Relaxed point defects in MgSnAs2 (P-4m2)

Each is one defect in a periodic cell, named by the atoms that it adds and removes. Nearby atoms may have rearranged, and its site needn't be the most stable one. Unless it was free, the lattice is the bulk crystal's, which may come from another functional.

One Sn vacancy (As32Mg16Sn15), relaxed in r2SCAN:
63
Lattice="0 0 12.2702 -8.4739 -8.4739 -6.1351 8.4739 -8.4739 6.1351" pbc="T T T"
As -6.339 -6.355 -3.185
Sn -6.33 -10.5 -3.065
As -6.281 -8.277 -1.573
As -2.205 -12.736 -1.497
As -2.075 -8.509 -1.473
As -2.075 -4.2 -1.473
Mg -0.09 -12.705 -0.051
Mg -4.21 -8.452 0.008
Mg -4.21 -4.256 0.008
Mg 0.026 -8.534 0.053
Mg 0.026 -4.175 0.053
As -0.017 -10.691 1.544
As -4.259 -10.566 1.527
As -4.234 -6.354 1.535
As -0.017 -6.354 1.502
As -0.017 -2.017 1.544
Sn -1.892 -14.828 2.635
Sn 2.144 -10.683 3.071
Sn -2.147 -10.638 3.126
Sn -2.119 -6.354 3.104
Sn 2.104 -6.355 3.075
As -2.101 -12.853 4.512
As 2.192 -12.906 4.562
As 2.077 -8.528 4.612
As 6.269 -8.447 4.638
As 2.077 -4.181 4.612
As -2.14 -8.481 4.663
As -6.377 -8.426 4.695
As -2.14 -4.228 4.663
Mg -0.001 -16.894 6.033
Mg -0.001 -12.763 6.033
Mg -4.176 -12.732 6.074
Mg 8.384 -8.476 6.084
Mg -0.016 -8.489 6.164
Mg 4.146 -8.471 6.173
Mg -4.242 -8.435 6.203
Mg -4.242 -4.274 6.203
Mg -0.016 -4.22 6.164
Mg 4.146 -4.237 6.173
As -0.012 -14.828 7.631
As 0.017 -10.653 7.62
As -4.221 -10.612 7.617
As 4.16 -6.354 7.632
As 0.017 -2.056 7.62
As 4.215 -10.617 7.662
As -0.01 -6.354 7.657
As -4.245 -6.355 7.801
Sn 2.098 -14.828 9.203
Sn -2.106 -10.605 9.193
Sn 2.1 -10.61 9.237
Sn 2.11 -6.355 9.215
Sn 2.1 -2.099 9.237
Sn 6.327 -10.545 9.261
Sn -2.074 -6.354 9.27
As 6.373 -8.33 10.647
As 2.097 -12.756 10.83
As 2.118 -8.483 10.792
As 2.118 -4.226 10.792
Mg 4.298 -8.451 12.209
As 4.253 -10.571 13.752
As 4.209 -6.355 13.755
Sn 6.368 -10.578 15.328
Sn 6.325 -6.354 15.307
